Relaxed point defects in Tm3CdN (Pm-3m)

Each is one defect in a periodic cell, named by the atoms that it adds and removes. Nearby atoms may have rearranged, and its site needn't be the most stable one. Unless it was free, the lattice is the bulk crystal's, which may come from another functional.

One Cd vacancy (Cd9N10Tm30), relaxed in r2SCAN:
49
Lattice="-4.7134 0 -9.4269 4.7134 -9.4269 0 -9.4269 -9.4269 -4.7134" pbc="T T T"
N -7.081 -16.509 -11.79
Tm -7.063 -14.142 -11.78
Tm -9.42 -11.797 -11.76
N -7.07 -11.789 -11.783
Tm -9.422 -7.063 -11.76
Tm -11.732 -9.43 -11.73
Tm -7.071 -16.477 -9.428
Cd -4.703 -14.141 -9.426
Tm -7.047 -11.788 -9.432
Tm -2.401 -11.816 -9.432
Cd -9.42 -9.427 -9.399
Cd -4.686 -9.421 -9.433
Tm -7.047 -7.058 -9.431
Tm -2.403 -7.025 -9.432
Cd -4.709 -4.68 -9.431
N -7.06 -16.503 -7.065
Tm -4.709 -16.466 -7.115
Tm -7.075 -14.14 -7.086
Tm -9.423 -11.813 -7.113
N -7.076 -11.776 -7.06
Tm -4.714 -11.814 -7.072
N -2.349 -11.774 -7.082
Tm -7.008 -9.428 -7.117
N -7.078 -7.08 -7.058
N -2.351 -7.078 -7.08
Tm -4.713 -7.04 -7.069
Tm -7.07 -4.713 -7.07
Tm -2.352 -4.714 -7.055
N -2.367 -2.351 -7.075
Tm -2.419 -9.426 -7.024
Tm -0.004 -7.04 -7.027
Tm -4.718 -2.387 -7.025
Cd -4.718 -14.174 -4.71
Tm -7.024 -11.829 -4.709
Tm -2.38 -11.796 -4.709
Cd -4.741 -9.432 -4.707
Cd -0.007 -9.427 -4.741
Tm -2.38 -7.066 -4.708
Tm -7.026 -7.037 -4.708
Cd -4.724 -4.713 -4.714
Cd 0 -4.713 -4.713
Tm -2.355 -2.377 -4.712
Tm -0.005 -11.791 -2.38
Tm -2.357 -9.427 -2.357
Tm 2.305 -9.423 -2.41
N -2.357 -7.065 -2.357
Tm -0.007 -7.057 -2.381
Tm -2.364 -4.712 -2.361
N -2.346 -2.345 -2.35

One N vacancy (Cd10N9Tm30), relaxed in r2SCAN:
49
Lattice="-4.7134 0 -9.4269 4.7134 -9.4269 0 -9.4269 -9.4269 -4.7134" pbc="T T T"
Cd -9.421 -18.848 -14.134
Tm -7.066 -14.076 -11.784
Tm -9.427 -11.784 -11.784
N -7.069 -11.788 -11.784
Tm -11.788 -9.491 -11.783
Tm -9.363 -7.072 -11.777
Tm -7.076 -16.497 -9.363
Cd -9.421 -14.146 -9.433
Cd -4.719 -14.146 -9.433
Tm -7.07 -11.775 -9.421
Tm -2.357 -11.784 -9.427
Cd -9.432 -9.421 -9.433
Cd -4.713 -9.426 -9.427
Tm -7.059 -7.072 -9.42
Tm -2.367 -7.068 -9.434
Cd -4.714 -4.714 -9.427
Tm -4.713 -16.497 -7.07
Tm -7.072 -14.134 -7.062
Tm -9.426 -11.78 -7.07
N -7.07 -11.784 -7.07
Tm -4.714 -11.787 -7.07
N -2.358 -11.784 -7.071
Tm -7.068 -9.433 -7.079
Tm -2.37 -9.432 -7.075
N -7.069 -7.07 -7.065
Tm -4.707 -7.069 -7.081
N -2.352 -7.069 -7.071
Tm -0.064 -7.069 -7.077
Tm -7.073 -4.708 -7.082
Tm -2.369 -4.708 -7.071
Tm -4.721 -2.366 -7.07
N -2.358 -2.352 -7.069
Tm -7.064 -7.07 -4.777
Cd -4.708 -14.146 -4.707
Tm -7.071 -11.792 -4.719
Tm -2.357 -11.771 -4.72
Cd -4.719 -9.421 -4.708
Cd 0.005 -9.42 -4.719
Tm -2.357 -7.07 -4.713
Cd -4.719 -4.72 -4.708
Tm -2.356 -2.369 -4.707
Tm 0.008 -11.774 -2.357
Tm -2.344 -9.432 -2.356
N -2.362 -7.071 -2.355
N 2.355 -7.07 -2.362
Tm -2.344 -4.708 -2.352
N -2.355 -2.357 -2.356
Tm 2.359 -9.433 -2.345
Tm -0.006 -7.071 -2.346
